Relaxed structures: P63/m Si3N4(10-10) on R-3c AlF3(11-20)

3 cells of Si3N4(10-10) on 2 of AlF3(11-20), with [1-21-3] along [1-100]; the film is strained by +4.7% and −0.3% in the plane and −1.7% along its normal. The learned potential PET-MAD placed the film on the substrate, for up to three pairs of terminations. DFT then relaxed up to 6 Å on each side of the interface, with the rest of the substrate held and the rest of the film rigid, and the same atoms of each slab alone.

The interface (32 Al, 96 F, 72 N and 54 Si atoms), relaxed in r2SCAN+rVV10:
254
Lattice="-4.6015 6.9142 0 -5.3924 -6.9142 0 0 0 51.84" pbc="T T F"
F -7.16 -3.974 6.815
F -6.764 2.94 6.815
F -8.382 0.502 6.993
F -3.385 0.502 6.993
F -7.564 -1.722 7.853
F -2.567 -1.722 7.853
Al -7.66 -3.473 8.293
Al -7.545 0.018 8.329
Al -2.548 0.018 8.329
Al -7.265 3.441 8.293
F -7.348 1.727 8.936
F -2.352 1.727 8.936
F -4.212 -3.158 9.112
F -5.964 -0.304 9.114
F -0.967 -0.304 9.114
F -3.816 3.756 9.112
F -6.623 -3.1 9.672
F -8.532 -0.38 9.735
F -3.535 -0.38 9.735
F -6.228 3.814 9.672
F -5.277 -5.192 10.175
F -4.882 1.722 10.175
Al -5.17 -3.469 10.634
Al -5.02 0.002 10.644
Al -0.023 0.002 10.644
Al -4.775 3.446 10.634
F -5.103 -1.735 11.108
F -4.708 5.179 11.108
F -3.684 -3.794 11.576
F -6.51 0.338 11.576
F -1.513 0.338 11.576
F -3.289 3.12 11.576
F -6.198 -3.804 12.085
F -9.002 0.34 12.105
F -4.005 0.34 12.105
F -5.803 3.11 12.085
F -7.594 -1.728 12.561
F -2.597 -1.728 12.561
Al -2.696 -3.457 13.045
Al -7.495 0 13.045
Al -2.498 0 13.045
Al -2.301 3.457 13.045
F -7.396 1.729 13.53
F -2.4 1.729 13.53
F -4.178 -3.108 14.002
F -6.014 -0.349 14.002
F -1.017 -0.349 14.002
F -3.782 3.806 14.002
F -6.676 -3.108 14.486
F -8.512 -0.349 14.486
F -3.515 -0.349 14.486
F -6.281 3.806 14.486
F -5.294 -5.186 14.959
F -4.898 1.729 14.959
Al -5.195 -3.457 15.443
Al -4.997 0 15.443
Al 0 0 15.443
Al -4.799 3.457 15.443
F -5.096 -1.728 15.927
F -4.7 5.186 15.927
F -3.713 -3.806 16.399
F -6.479 0.349 16.399
F -1.482 0.349 16.399
F -3.317 3.108 16.399
F -6.211 -3.806 16.884
F -8.977 0.349 16.884
F -3.98 0.349 16.884
F -5.816 3.108 16.884
F -7.594 -1.728 17.356
F -2.597 -1.728 17.356
Al -2.696 -3.457 17.84
Al -7.495 0 17.84
Al -2.498 0 17.84
Al -2.301 3.457 17.84
F -7.396 1.729 18.325
F -2.4 1.729 18.325
F -4.178 -3.108 18.797
F -6.014 -0.349 18.797
F -1.017 -0.349 18.797
F -3.782 3.806 18.797
F -6.676 -3.108 19.282
F -8.512 -0.349 19.282
F -3.515 -0.349 19.282
F -6.281 3.806 19.282
F -5.294 -5.186 19.754
F -4.898 1.729 19.754
Al -5.195 -3.457 20.238
Al -4.997 0 20.238
Al 0 0 20.238
Al -4.799 3.457 20.238
F -5.109 -1.718 20.726
F -4.691 5.183 20.724
F -3.728 -3.77 21.22
F -1.496 0.324 21.191
F -6.457 0.325 21.254
F -3.37 3.09 21.277
F -6.24 -3.775 21.638
F -8.993 0.374 21.698
F -3.989 0.405 21.676
F -5.825 3.099 21.663
F -7.753 -1.678 22.137
F -2.654 -1.716 22.095
Al -7.68 -3.445 22.609
Al -2.552 -0.011 22.651
Al -7.49 0.058 22.677
Al -7.252 3.504 22.692
F -2.159 1.725 23.12
F -7.504 1.774 23.095
F -0.93 -0.409 23.506
F -4.277 -3.187 23.63
F -6.55 -2.656 23.789
F -6.091 -0.045 23.856
F -3.413 3.501 24.015
F -8.545 -0.376 24.14
F -3.432 -0.326 24.083
F -6.312 3.896 24.072
Al -4.666 6.31 24.942
Al -5.346 -2.92 24.968
F -4.421 1.696 25.33
F -6.879 -3.895 25.712
F -5.361 -1.369 25.697
Al -5.688 0.451 25.676
F -7.158 1.273 25.699
F -4.115 4.845 25.71
F -5.3 -5.907 25.831
F -3.784 -3.252 25.907
F -1.598 -0.792 25.927
Al -3.382 3.158 25.853
Si -5.344 -5.4 27.621
Si -3.556 -3.068 27.591
Si -1.76 -0.735 27.635
N -5.631 0.373 27.607
N -3.842 2.731 27.636
N -7.497 -1.978 27.681
N -5.124 -3.729 27.896
N -3.322 -1.39 27.855
N -1.541 0.94 27.902
N -8.603 0.598 28.042
N -6.791 2.933 27.98
N -5.026 5.255 28.094
Si -6.95 1.196 28.328
Si -8.719 -1.125 28.412
Si -5.171 3.533 28.392
Si -6.432 -2.723 28.715
Si -4.603 -0.431 28.702
Si -2.809 1.9 28.74
N -7.234 -3.939 29.69
N -5.425 -1.637 29.657
N -3.657 0.688 29.658
N -8.652 -1.199 30.145
N -6.833 1.097 30.079
N -5.037 3.392 30.108
Si -7.739 -0.046 31.042
Si -5.944 2.242 31.038
Si -4.147 4.555 31.056
Si -7.051 -4.084 31.401
Si -5.25 -1.778 31.381
Si -3.456 0.526 31.385
N -5.451 -3.466 31.813
N -3.648 -1.164 31.801
N -1.856 1.135 31.809
N -8.95 0.825 31.977
N -7.153 3.122 31.966
N -5.364 5.426 31.972
N -6.573 -0.852 32.067
N -4.777 1.449 32.069
N -2.987 3.748 32.078
Si -4.12 -4.432 32.458
Si -2.323 -2.127 32.458
Si -0.526 0.178 32.458
Si -6.729 -0.712 33.784
Si -4.932 1.592 33.784
Si -3.135 3.897 33.784
N -4.27 -4.291 34.179
N -2.473 -1.986 34.179
N -0.675 0.319 34.179
N -8.302 -1.351 34.275
N -6.505 0.954 34.275
N -4.707 3.259 34.275
N -7.196 -3.98 34.414
N -5.399 -1.675 34.414
N -3.602 0.629 34.414
Si -5.602 -3.359 34.835
Si -3.805 -1.054 34.835
Si -2.007 1.251 34.835
Si -9.512 -0.487 35.214
Si -7.714 1.818 35.214
Si -5.917 4.122 35.214
N -8.605 0.658 36.151
N -6.807 2.963 36.151
N -5.01 5.268 36.151
N -5.444 -3.494 36.558
N -3.647 -1.19 36.558
N -1.85 1.115 36.558
Si -6.333 -4.655 37.497
Si -4.535 -2.35 37.497
Si -2.738 -0.045 37.497
Si -8.446 0.519 37.872
Si -6.648 2.824 37.872
Si -4.851 5.128 37.872
N -8.649 -1.164 38.293
N -6.852 1.141 38.293
N -5.054 3.446 38.293
N -5.746 -1.488 38.437
N -3.949 0.817 38.437
N -2.151 3.122 38.437
N -5.175 -5.463 38.529
N -3.377 -3.159 38.529
N -1.58 -0.854 38.529
Si -7.32 -2.127 38.923
Si -5.523 0.178 38.923
Si -3.725 2.483 38.923
Si -5.327 -5.322 40.25
Si -3.53 -3.017 40.25
Si -1.732 -0.712 40.25
N -5.085 -3.666 40.743
N -7.467 -1.983 40.651
N -3.288 -1.361 40.743
N -5.669 0.322 40.651
N -1.491 0.944 40.743
N -3.872 2.627 40.651
N -8.599 0.621 40.862
N -6.802 2.926 40.862
N -5.004 5.231 40.862
Si -8.813 -1.058 41.29
Si -7.015 1.247 41.29
Si -5.218 3.552 41.29
Si -6.292 -2.788 41.671
Si -4.494 -0.484 41.671
Si -2.697 1.821 41.671
N -7.16 -3.962 42.608
N -5.363 -1.657 42.608
N -3.565 0.648 42.608
N -8.735 -1.143 43.023
N -6.937 1.161 43.023
N -5.14 3.466 43.023
Si -7.664 -0.127 43.974
Si -5.867 2.178 43.974
Si -4.069 4.482 43.974
Si -7.177 -3.959 44.367
Si -5.38 -1.655 44.367
Si -3.582 0.65 44.367
Si -4.176 -4.386 44.799
N -5.497 -3.405 44.765
Si -2.378 -2.082 44.799
N -3.7 -1.1 44.765
Si -0.581 0.223 44.799
N -9.019 0.868 44.817
N -1.902 1.205 44.765
N -7.221 3.172 44.817
N -5.424 5.477 44.817
N -6.627 -0.829 45.022
N -4.829 1.475 45.022
N -3.032 3.78 45.022

The strained slab of P63/m Si3N4(10-10) alone (72 N and 54 Si atoms), relaxed in r2SCAN+rVV10:
126
Lattice="-4.6015 6.9142 0 -5.3924 -6.9142 0 0 0 30.72" pbc="T T F"
N -7.47 -1.828 6.687
N -5.673 0.477 6.687
N -3.875 2.782 6.687
Si -5.321 -5.183 6.925
N -5.081 -3.521 6.853
Si -3.524 -2.878 6.925
N -3.284 -1.216 6.853
Si -1.726 -0.573 6.925
N -1.486 1.088 6.853
N -8.602 0.746 6.965
N -6.805 3.051 6.965
N -5.007 5.356 6.965
Si -8.709 -1.013 7.344
Si -6.912 1.292 7.344
Si -5.114 3.596 7.344
Si -6.433 -2.534 7.715
Si -4.635 -0.229 7.715
Si -2.838 2.076 7.715
N -7.133 -3.843 8.673
N -5.335 -1.538 8.673
N -3.538 0.767 8.673
N -8.719 -1.022 9.108
N -6.922 1.282 9.108
N -5.124 3.587 9.109
Si -7.786 0.105 10.041
Si -5.989 2.41 10.041
Si -4.191 4.715 10.041
Si -7.06 -3.929 10.406
Si -5.262 -1.624 10.406
Si -3.465 0.68 10.406
N -5.472 -3.307 10.84
N -3.674 -1.002 10.84
N -1.877 1.302 10.84
N -8.988 0.979 10.98
N -7.19 3.284 10.98
N -5.393 5.589 10.98
N -6.608 -0.702 11.063
N -4.811 1.602 11.063
N -3.013 3.907 11.063
Si -4.148 -4.276 11.463
Si -2.35 -1.971 11.463
Si -0.553 0.334 11.463
Si -6.757 -0.556 12.79
Si -4.959 1.748 12.79
Si -3.162 4.053 12.79
N -4.297 -4.135 13.185
N -2.5 -1.83 13.185
N -0.702 0.475 13.185
N -8.329 -1.195 13.28
N -6.532 1.11 13.28
N -4.734 3.415 13.28
N -7.224 -3.824 13.42
N -5.426 -1.519 13.42
N -3.629 0.785 13.42
Si -5.629 -3.203 13.841
Si -3.832 -0.898 13.841
Si -2.034 1.407 13.841
Si -9.539 -0.331 14.22
Si -7.742 1.973 14.22
Si -5.944 4.278 14.22
N -8.632 0.814 15.157
N -6.834 3.119 15.157
N -5.037 5.424 15.157
N -5.472 -3.339 15.564
N -3.674 -1.034 15.564
N -1.877 1.271 15.564
Si -6.36 -4.499 16.502
Si -4.563 -2.195 16.502
Si -2.765 0.11 16.502
Si -8.473 0.675 16.878
Si -6.675 2.98 16.878
Si -4.878 5.284 16.878
N -8.676 -1.008 17.299
N -6.879 1.297 17.299
N -5.082 3.601 17.299
N -7.571 -3.637 17.442
N -5.774 -1.332 17.442
N -3.976 0.973 17.442
N -5.202 -5.308 17.535
N -3.405 -3.003 17.535
N -1.607 -0.698 17.535
Si -7.347 -1.971 17.929
Si -5.55 0.334 17.929
Si -3.752 2.638 17.929
Si -5.355 -5.166 19.256
Si -3.557 -2.861 19.256
Si -1.76 -0.556 19.256
N -5.113 -3.51 19.749
N -7.494 -1.827 19.656
N -3.315 -1.205 19.749
N -5.696 0.478 19.656
N -1.518 1.1 19.749
N -3.899 2.783 19.656
N -8.626 0.777 19.868
N -6.829 3.082 19.868
N -5.031 5.387 19.868
Si -8.84 -0.902 20.296
Si -7.042 1.403 20.296
Si -5.245 3.708 20.296
Si -6.319 -2.633 20.677
Si -4.521 -0.328 20.677
Si -2.724 1.977 20.677
N -7.188 -3.806 21.614
N -5.39 -1.501 21.614
N -3.593 0.804 21.614
N -8.762 -0.987 22.029
N -6.964 1.317 22.029
N -5.167 3.622 22.029
Si -7.691 0.029 22.98
Si -5.894 2.334 22.98
Si -4.097 4.638 22.98
Si -7.204 -3.804 23.373
Si -5.407 -1.499 23.373
Si -3.609 0.806 23.373
Si -4.203 -4.23 23.804
N -5.524 -3.249 23.771
Si -2.406 -1.926 23.804
N -3.727 -0.944 23.771
Si -0.608 0.379 23.804
N -9.046 1.024 23.822
N -1.929 1.36 23.771
N -7.249 3.328 23.822
N -5.451 5.633 23.822
N -6.654 -0.674 24.028
N -4.856 1.631 24.028
N -3.059 3.936 24.028
